Relaxed surfaces of CoNi7Si8 (P-1)

Miller indices refer to the conventional cell with roughly a = 7.8 Å, b = 7.8 Å, c = 8.3 Å, alpha = 115.6°, beta = 115.6°, gamma = 94.8°. A slab's termination, or an adsorbate's site, needn't be the most stable one. Unless it was free, the lattice is the bulk crystal's, which may come from another functional.

A (001) slab (4 Co, 28 Ni and 32 Si atoms), relaxed in r2SCAN:
64
Lattice="7.5839 0 0 -0.6883 7.5632 0 0 0 25.6162" pbc="T T F"
Si 5.186 0.985 7.106
Ni 4.179 3.018 7.134
Si 1.037 4.74 7.119
Si 4.282 5.26 7.105
Ni 2.978 0.686 7.195
Si 0.872 1.437 7.192
Ni 6.391 4.455 7.227
Ni 0.078 6.773 7.169
Co 6.793 0.77 8.641
Si 2.743 2.296 8.725
Si 5.763 2.859 8.71
Ni 0.462 3.081 8.684
Ni 2.683 4.531 8.687
Si 6.123 6.107 8.677
Si 1.686 6.655 8.687
Ni 3.924 6.869 8.707
Si 5.256 0.946 10.319
Si 0.727 1.501 10.299
Ni 6.426 4.481 10.328
Si 1.095 4.679 10.329
Si 4.211 5.269 10.337
Ni 2.989 0.685 10.355
Co 4.218 3.034 10.398
Ni 0.071 6.817 10.36
Ni 6.831 0.743 12.009
Si 2.672 2.263 11.969
Si 5.805 2.869 11.981
Ni 0.464 3.086 11.974
Ni 2.686 4.53 12.007
Si 6.117 6.041 11.987
Si 1.678 6.648 11.983
Ni 3.929 6.879 11.98
Ni 2.968 0.683 13.637
Si 5.219 0.914 13.633
Si 0.78 1.521 13.629
Ni 4.211 3.032 13.609
Ni 6.433 4.475 13.643
Si 1.092 4.693 13.636
Si 4.225 5.299 13.647
Ni 0.066 6.819 13.607
Co 2.679 4.528 15.218
Ni 6.826 0.745 15.257
Si 2.686 2.293 15.279
Si 5.802 2.883 15.288
Ni 0.471 3.081 15.288
Si 6.17 6.061 15.317
Si 1.641 6.616 15.297
Ni 3.908 6.877 15.262
Ni 2.973 0.692 16.909
Si 5.211 0.906 16.929
Si 0.774 1.455 16.939
Ni 4.214 3.031 16.929
Ni 6.435 4.481 16.932
Si 1.134 4.702 16.907
Si 4.154 5.266 16.891
Co 0.104 6.792 16.975
Ni 6.819 0.788 18.448
Ni 0.506 3.107 18.389
Si 6.025 6.125 18.425
Ni 3.919 6.876 18.421
Si 2.615 2.302 18.511
Si 5.86 2.821 18.497
Ni 2.718 4.543 18.482
Si 1.711 6.577 18.51

A (010) slab (4 Co, 28 Ni and 32 Si atoms), relaxed in r2SCAN:
64
Lattice="7.5839 0 0 3.4472 7.6142 0 0 0 27.6223" pbc="T T F"
Ni 7.594 1.967 7.364
Si 5.913 0.302 7.621
Si 1.878 1.01 7.708
Ni 3.997 1.338 8.02
Ni 2.323 3.271 8.338
Si 4.621 3.502 8.446
Si 9.562 5.563 8.697
Ni 3.648 7.355 8.707
Si 7.649 3.741 8.814
Si 5.257 5.784 9.123
Co 6.13 1.976 9.233
Ni 7.458 5.969 9.568
Ni 2.334 0.42 9.943
Si 4.564 0.626 10.133
Ni 3.527 4.593 10.249
Si 2.055 2.677 10.467
Si 7.683 0.94 10.602
Ni 9.618 6.698 10.759
Si 5.082 3.005 10.96
Ni 7.393 3.173 11.129
Ni 5.73 5.25 11.515
Si 8.001 5.361 11.708
Co 3.521 1.649 11.965
Si 5.444 7.471 12.101
Si 3.542 5.669 12.233
Ni 1.998 3.844 12.415
Si 5.114 0.171 12.608
Ni 7.355 0.273 12.797
Ni 5.73 2.407 13.186
Si 7.977 2.502 13.349
Ni 6.989 6.428 13.565
Si 5.446 4.633 13.73
Si 3.522 2.781 13.893
Ni 1.979 0.986 14.058
Si 8.575 4.912 14.273
Ni 3.238 5.006 14.436
Ni 9.197 7.14 14.825
Si 3.854 7.243 15.015
Ni 6.97 3.57 15.207
Si 5.426 1.745 15.389
Si 6.971 7.557 15.521
Co 5.447 5.765 15.657
Si 0.967 2.053 15.914
Ni 3.238 2.164 16.107
Ni 9.158 4.241 16.494
Si 3.885 4.409 16.662
Ni 6.934 0.716 16.863
Si 8.869 6.474 17.021
Si 6.913 4.736 17.155
Ni 5.441 2.82 17.373
Si 4.403 6.788 17.489
Ni 6.634 6.994 17.679
Ni 1.51 1.445 18.055
Co 2.837 5.438 18.389
Si 3.711 1.63 18.499
Si 8.903 3.673 18.808
Ni 5.319 0.059 18.915
Si 6.99 1.851 18.925
Si 4.346 3.912 19.176
Ni 6.645 4.143 19.285
Ni 4.97 6.075 19.603
Si 7.09 6.404 19.914
Si 10.639 7.112 20.001
Ni 8.958 5.447 20.259

A (100) slab (4 Co, 28 Ni and 32 Si atoms), relaxed in r2SCAN:
64
Lattice="7.5945 0 0 -3.4544 7.611 0 0 0 27.5843" pbc="T T F"
Ni -3.128 7.498 7.366
Si 6.255 1.575 7.562
Si 2.209 0.796 7.798
Ni 4.361 0.485 8.002
Ni -0.764 6.174 8.288
Si 1.506 5.928 8.391
Ni 0.515 2.114 8.684
Si -1.117 3.896 8.696
Si 4.597 5.748 8.833
Si 2.121 3.684 9.158
Ni 3.009 7.513 9.242
Ni 4.352 3.568 9.585
Co 2.678 1.501 9.95
Si 4.879 1.315 10.071
Ni 0.402 4.97 10.265
Si -1.134 6.849 10.398
Si 0.49 0.945 10.614
Ni -1.071 2.788 10.756
Si 2.034 6.44 10.972
Co 4.298 6.327 11.1
Ni 2.64 4.211 11.493
Si 4.92 4.182 11.703
Ni 3.874 0.207 11.922
Si 2.335 2.037 12.089
Si 0.434 3.852 12.214
Ni -1.095 5.69 12.403
Si 5.463 1.745 12.585
Ni 0.113 1.637 12.8
Ni 2.622 7.124 13.169
Si -2.737 6.992 13.285
Ni 3.895 3.106 13.57
Si 2.34 4.89 13.68
Si 0.424 6.702 13.904
Ni 2.323 0.875 14.015
Si 5.501 4.6 14.3
Ni 0.142 4.469 14.415
Ni 6.105 2.344 14.784
Si 0.756 2.236 14.999
Ni 3.859 5.902 15.181
Si 5.784 0.129 15.37
Si 3.883 1.944 15.496
Ni 2.345 3.775 15.663
Si -2.156 7.41 15.882
Ni 0.124 7.381 16.092
Co -1.534 5.266 16.485
Si 0.73 5.152 16.612
Ni -0.305 1.193 16.828
Si 5.728 3.036 16.971
Si 3.898 4.743 17.186
Ni 2.362 6.622 17.319
Si 1.34 2.666 17.514
Co 3.541 2.48 17.635
Ni 1.866 0.413 17.999
Ni -0.245 4.079 18.342
Si 4.097 0.297 18.426
Si -1.833 5.844 18.751
Si 7.335 0.085 18.888
Ni 5.703 1.867 18.901
Si 1.258 5.664 19.193
Ni 3.529 5.418 19.296
Ni 1.857 3.496 19.582
Si 4.009 3.185 19.786
Si -0.037 2.406 20.022
Ni -1.702 4.094 20.218

A (01-1) slab (4 Co, 28 Ni and 32 Si atoms), relaxed in r2SCAN with the first 23 atoms held:
64
Lattice="7.5839 0 0 -3.4485 7.6135 0 0 0 26.9529" pbc="T T F"
Co 0.769 2.519 11.245
Si -0.736 4.314 11.404
Si -2.691 6.123 11.567
Ni 6.825 0.344 11.723
Si 2.332 4.041 11.896
Ni 4.597 3.924 12.126
Ni 2.98 1.821 12.511
Si 5.235 1.704 12.684
Ni 0.758 5.4 12.908
Si -0.773 7.208 13.036
Si 0.766 1.412 13.188
Ni -0.76 3.224 13.378
Si 2.361 6.905 13.575
Ni -2.972 6.802 13.771
Ni 2.971 4.669 14.134
Si 5.221 4.566 14.331
Ni 4.208 0.634 14.527
Si 2.682 2.445 14.718
Si 0.772 4.263 14.869
Ni -0.759 6.071 14.998
Si 5.797 2.154 15.221
Ni 0.467 2.036 15.394
Ni 2.985 7.547 15.78
Si 6.142 2.822 7.345
Ni 0.923 2.749 7.496
Si 1.827 0.703 7.69
Ni 7.078 0.784 7.698
Ni 4.936 4.57 8.105
Si 3.305 6.175 8.074
Si 4.884 0.41 8.277
Si -0.954 6.016 8.394
Ni 3.399 2.176 8.478
Ni 1.194 5.808 8.895
Ni -0.464 3.79 9.266
Si 1.811 3.594 9.396
Ni -2.634 7.171 9.543
Si 6.857 1.521 9.778
Si 4.872 3.315 9.922
Co 3.364 5.105 10.117
Si 2.31 1.16 10.269
Ni 4.601 1.08 10.504
Ni -0.481 6.549 10.853
Si 1.789 6.449 11.025
Si -2.307 7.46 16.046
Ni 4.186 3.505 16.182
Si 2.669 5.356 16.324
Si 0.695 7.158 16.491
Co 2.668 1.413 16.748
Si -1.796 4.999 16.824
Ni 0.442 4.89 17.005
Ni -1.203 2.751 17.348
Co 4.245 6.318 17.734
Si 1.02 2.622 17.765
Si 6.087 0.434 18.036
Ni 2.589 4.178 18.224
Si 4.256 2.401 18.264
Si 1.627 0.253 18.534
Ni 3.902 0.059 18.641
Ni -1.215 5.616 18.972
Si 0.926 5.427 19.256
Ni -0.088 1.485 19.371
Si 4.315 4.83 19.479
Si -1.267 3.391 19.683
Ni 2.752 6.482 19.675

A (10-1) slab (4 Co, 28 Ni and 32 Si atoms), relaxed in r2SCAN with the first 24 atoms held:
64
Lattice="7.5945 0 0 3.4528 7.6115 0 0 0 27.617" pbc="T T F"
Ni 2.639 0.075 11.522
Si 4.887 0.135 11.696
Ni 3.869 4.099 11.91
Si 2.334 2.282 12.083
Si 0.424 0.475 12.249
Ni 9.948 6.268 12.392
Si 5.464 2.569 12.626
Ni 7.716 2.693 12.789
Ni 6.098 4.802 13.17
Si 8.351 4.927 13.333
Ni 3.866 1.228 13.567
Si 5.796 7.02 13.71
Si 3.886 5.214 13.877
Ni 2.351 3.397 14.05
Si 8.928 7.361 14.264
Ni 3.581 7.42 14.437
Co 6.089 1.948 14.812
Si 8.315 2.043 14.987
Ni 7.329 5.982 15.206
Si 5.798 4.132 15.344
Si 3.918 2.347 15.553
Ni 2.347 0.546 15.667
Si 8.911 4.457 15.879
Ni 3.573 4.577 16.063
Ni 7.908 4.402 7.386
Si 6.266 2.704 7.616
Si 2.212 3.514 7.729
Ni 4.357 3.763 8.03
Co 2.668 5.711 8.314
Si 4.896 5.958 8.401
Si 6.502 0.35 8.678
Ni 8.144 2.176 8.699
Si 8.065 6.174 8.86
Si 2.146 0.587 9.144
Ni 6.461 4.427 9.243
Ni 4.357 0.784 9.555
Ni 2.685 2.838 9.932
Si 4.915 3.004 10.107
Ni 3.884 6.968 10.285
Si 9.906 5.128 10.395
Si 8.052 3.36 10.61
Ni 6.518 1.49 10.759
Si 5.493 5.475 10.984
Co 7.751 5.567 11.142
Ni 9.518 6.631 16.489
Si 4.223 6.762 16.632
Ni 7.303 3.1 16.837
Si 5.727 1.275 16.965
Si 7.31 7.148 17.194
Ni 5.813 5.242 17.315
Si 1.328 1.617 17.53
Co 3.529 1.777 17.671
Ni 1.867 3.872 18.007
Ni 7.331 0.193 18.353
Si 4.093 3.978 18.406
Si 9.224 6.038 18.801
Ni 5.699 2.411 18.908
Si 7.338 4.199 18.899
Si 4.717 6.213 19.191
Ni 6.985 6.477 19.295
Ni 1.855 0.775 19.594
Si 4.006 1.099 19.82
Si 7.555 1.872 20.026
Ni 5.889 0.194 20.241

A (01-2) slab (6 Co, 42 Ni and 48 Si atoms), relaxed in r2SCAN:
96
Lattice="7.5839 0 0 -2.7602 13.1286 0 0 0 25.7409" pbc="T T F"
Si -0.185 8.536 7.429
Ni -1.942 12.129 7.479
Si 3.245 8.201 7.576
Ni 5.355 7.805 7.859
Si 2.465 10.457 7.946
Ni 0.224 10.742 7.96
Si 6.728 0.277 8.135
Si -2.043 10.027 8.107
Ni 4.884 3.736 8.309
Si -0.144 13.07 8.265
Ni -0.035 6.511 8.431
Ni 1.941 12.57 8.604
Si 1.783 2.149 8.789
Ni -0.468 2.413 8.874
Co 1.51 8.529 8.925
Si 4.884 1.646 9.05
Si 3.32 5.127 8.98
Si -0.952 4.624 9.222
Co 4.065 11.349 9.278
Ni 1.251 4.322 9.452
Ni 3.674 7.276 9.743
Ni 0.79 0.277 9.844
Si 5.929 6.996 9.859
Si 1.504 6.537 10.035
Si -0.023 9.939 10.017
Ni 3.379 3.086 10.168
Ni 5.314 9.231 10.315
Si 3.043 9.518 10.263
Ni 0.215 12.156 10.58
Ni 4.916 5.16 10.8
Si 2.469 11.957 10.756
Si 6.835 1.716 10.966
Si -1.977 11.422 10.989
Si 2.328 1.247 11.217
Ni -0.041 7.995 11.164
Ni 4.594 1.043 11.321
Ni -0.472 3.915 11.518
Si 1.792 3.729 11.685
Ni 1.461 10.108 11.848
Si 3.369 6.603 11.895
Si 4.879 3.233 11.996
Ni 4.068 12.894 12.075
Si -1.08 6.101 12.198
Ni 1.168 5.94 12.287
Ni 3.652 8.829 12.473
Si -1.699 8.674 12.57
Co 0.768 1.904 12.723
Si -0.1 11.605 12.781
Co 3.368 4.689 13.018
Si 1.475 8.117 12.959
Si 3.074 11.047 13.17
Ni -2.277 10.893 13.267
Si 5.215 0.493 13.543
Ni 2.967 0.653 13.454
Si 6.84 3.361 13.745
Ni 4.891 6.828 13.665
Si -1.994 13.119 13.846
Ni -0.086 9.614 13.892
Si 2.344 2.865 14.056
Ni 4.608 2.678 14.223
Ni -0.459 5.551 14.42
Si 1.807 5.347 14.524
Ni 1.416 11.727 14.576
Si 4.884 4.877 14.775
Si 3.352 8.3 14.752
Ni 6.803 1.433 14.941
Si -1.093 7.764 14.985
Ni 1.16 7.566 15.161
Ni 3.645 10.491 15.426
Si -1.668 10.204 15.478
Ni 0.756 3.507 15.573
Si 2.632 0.056 15.706
Si 1.398 9.783 15.724
Ni 3.345 6.316 15.897
Si 3.03 12.726 15.882
Ni -2.299 12.446 15.998
Ni 2.884 2.271 16.288
Si 5.087 1.969 16.519
Co 4.894 8.373 16.463
Si -0.749 4.947 16.691
Si 0.815 1.466 16.76
Co -0.135 11.193 16.816
Ni 4.603 4.18 16.867
Si 2.353 4.444 16.952
Ni -0.566 7.151 17.137
Ni 4.17 0.083 17.31
Ni 6.836 2.857 17.432
Si 1.519 6.652 17.476
Si 4.991 6.316 17.605
Si 3.418 9.695 17.634
Ni 1.151 8.98 17.781
Si -1.09 9.265 17.795
Ni 3.604 11.917 17.882
Si -1.87 11.521 18.165
Ni 3.317 7.593 18.262
Si 1.56 11.185 18.312

A (110) slab (6 Co, 42 Ni and 48 Si atoms), relaxed in r2SCAN:
96
Lattice="8.3582 0 0 0.0109 11.2085 0 0 0 25.7468" pbc="T T F"
Si 8.099 0.809 7.195
Si 3.952 2.044 7.176
Si 8.192 6.26 7.201
Si 3.951 7.592 7.171
Ni 5.915 1.009 7.422
Ni 1.765 1.767 7.393
Ni 5.977 6.629 7.429
Ni 1.76 7.388 7.427
Ni 3.051 3.731 8.437
Si 4.966 4.936 8.431
Ni 3.049 9.33 8.43
Ni 7.213 10.258 8.415
Si 0.725 3.377 8.481
Co 7.247 4.667 8.472
Si 0.747 9.032 8.498
Si 4.922 10.577 8.499
Si 2.608 0.385 8.913
Si 6.802 2.433 8.907
Si 2.638 5.98 8.891
Si 6.815 8.019 8.936
Co 0.36 1.068 9.394
Ni 4.54 1.709 9.438
Ni 0.355 6.706 9.449
Ni 4.545 7.315 9.429
Ni 5.677 3.863 10.416
Ni 1.503 4.544 10.369
Ni 5.729 9.458 10.425
Ni 1.551 10.155 10.418
Si 3.379 3.218 10.63
Si 7.557 5.177 10.615
Si 3.406 8.821 10.63
Si 7.604 10.798 10.603
Si 5.067 0.357 11.106
Si 0.892 2.402 11.051
Si 5.092 6.016 11.145
Si 0.928 8.035 11.1
Ni 2.741 6.637 11.244
Ni 2.733 1.058 11.268
Ni 6.914 1.733 11.271
Ni 6.948 7.355 11.292
Ni 8.198 3.855 12.382
Ni 4.018 4.524 12.397
Ni 8.181 9.477 12.396
Co 4.003 10.114 12.371
Si 5.933 3.261 12.672
Si 1.75 5.119 12.651
Si 5.894 8.865 12.704
Si 1.768 10.735 12.674
Si 3.53 7.927 13.043
Si 7.663 0.465 13.096
Si 3.48 2.322 13.075
Si 7.657 6.057 13.073
Ni 5.395 1.06 13.35
Ni 1.215 1.729 13.365
Co 5.422 6.678 13.376
Ni 1.243 7.316 13.35
Ni 2.499 3.851 14.476
Ni 6.68 4.525 14.479
Ni 2.476 9.437 14.455
Ni 6.683 10.155 14.503
Si 4.346 5.227 14.641
Si 0.138 8.757 14.647
Si 4.332 10.776 14.602
Si 0.163 3.182 14.696
Si 1.856 0.406 15.132
Si 6.035 2.366 15.117
Si 1.82 5.995 15.144
Si 6.018 7.971 15.116
Ni 3.736 1.721 15.331
Ni 7.874 6.637 15.329
Ni 3.696 7.334 15.322
Ni 7.91 1.04 15.378
Ni 4.874 3.875 16.309
Ni 4.879 9.477 16.317
Ni 0.711 10.086 16.298
Co 0.696 4.515 16.352
Si 2.611 3.151 16.84
Si 6.806 5.199 16.833
Si 2.609 8.773 16.811
Si 6.787 10.812 16.856
Si 4.503 6.216 17.248
Si 0.319 7.76 17.249
Si 4.448 0.648 17.316
Co 2.166 0.917 17.274
Ni 6.363 1.852 17.31
Si 0.33 2.207 17.266
Ni 2.211 6.534 17.331
Ni 6.376 7.462 17.317
Ni 3.499 4.574 18.325
Ni 7.665 9.405 18.319
Ni 3.448 10.164 18.318
Ni 7.648 3.816 18.354
Si 1.232 10.532 18.546
Si 5.461 3.539 18.571
Si 1.314 4.775 18.552
Si 5.473 9.2 18.575

A (11-2) slab (6 Co, 42 Ni and 48 Si atoms), relaxed in r2SCAN with the first 40 atoms held:
96
Lattice="8.3581 0 0 -0.0083 11.2085 0 0 0 26.4252" pbc="T T F"
Ni 6.68 3.854 11.067
Ni 2.503 4.537 11.064
Ni 6.687 9.467 11.056
Ni 2.506 10.144 11.056
Si 0.608 3.255 11.323
Si 4.799 5.135 11.303
Si 4.785 10.745 11.332
Si 0.619 8.843 11.365
Si 7.237 0.427 11.788
Si 3.042 2.352 11.769
Si 7.254 6.069 11.777
Si 3.021 7.931 11.766
Ni 1.159 1.059 12.011
Ni 5.331 1.726 12.007
Co 1.152 6.673 12.017
Ni 5.338 7.338 12.023
Ni 4.065 3.864 13.104
Ni 8.237 4.53 13.101
Ni 4.05 9.46 13.088
Co 8.236 10.126 13.094
Si 6.353 3.238 13.342
Si 2.158 5.163 13.323
Si 6.366 8.868 13.345
Si 2.133 10.73 13.334
Si 0.411 7.955 13.746
Si 4.596 0.455 13.808
Si 0.43 2.335 13.788
Si 4.602 6.053 13.779
Ni 6.893 1.052 14.047
Ni 2.715 1.736 14.044
Ni 6.881 6.654 14.055
Ni 2.7 7.331 14.055
Ni 1.467 3.858 15.103
Ni 5.644 4.535 15.102
Ni 1.451 9.454 15.113
Ni 5.632 10.137 15.11
Si 7.928 10.735 15.349
Si 3.756 3.234 15.411
Si 7.922 5.136 15.378
Si 3.737 8.855 15.369
Ni 3.345 3.987 7.233
Ni 7.519 4.453 7.232
Si 5.613 3.108 7.334
Si 1.369 5.281 7.285
Si 8.106 2.266 7.679
Si 3.993 6.124 7.7
Si 4.004 0.799 7.769
Si 8.2 7.644 7.769
Co 6.209 1.076 8.106
Ni 1.996 1.792 8.114
Ni 6.205 6.656 8.098
Ni 2.054 7.316 8.123
Co 5.069 4.542 9.038
Ni 0.868 3.849 9.07
Ni 0.842 9.332 9.114
Ni 5.006 10.282 9.104
Si 7.36 10.683 9.108
Si 3.19 8.925 9.157
Si 3.187 3.244 9.327
Si 7.31 5.167 9.322
Si 1.401 0.29 9.614
Si 5.566 8.115 9.617
Si 5.59 2.366 9.743
Si 1.384 6.036 9.782
Ni 7.959 1.701 9.997
Ni 3.768 6.685 10.004
Ni 3.674 1.059 10.084
Ni 7.842 7.348 10.077
Si 2.052 0.415 15.772
Si 6.158 2.296 15.811
Si 1.999 6.006 15.848
Si 6.181 7.931 15.893
Ni 0.12 1.701 16.025
Ni 0.164 7.36 16.018
Co 4.294 1.053 16.1
Ni 4.254 6.646 16.051
Ni 7.337 3.789 17.001
Ni 7.323 9.454 17.096
Ni 3.18 10.17 17.083
Co 3.039 4.505 17.167
Si 5.479 5.09 17.288
Si 1.256 3.118 17.434
Si 5.424 10.754 17.423
Si 1.211 8.981 17.451
Si 7.892 0.364 17.915
Ni 1.81 0.985 17.898
Si 3.686 2.357 17.863
Si 7.798 6.183 17.915
Si 3.654 8.161 17.892
Ni 6.023 1.752 18.034
Ni 1.751 6.761 17.987
Ni 5.735 7.17 18.064
Si 3.7 5.943 18.85
Ni 0.613 4.598 18.888
Ni 4.843 3.909 19
Si 7.071 3.384 19.272
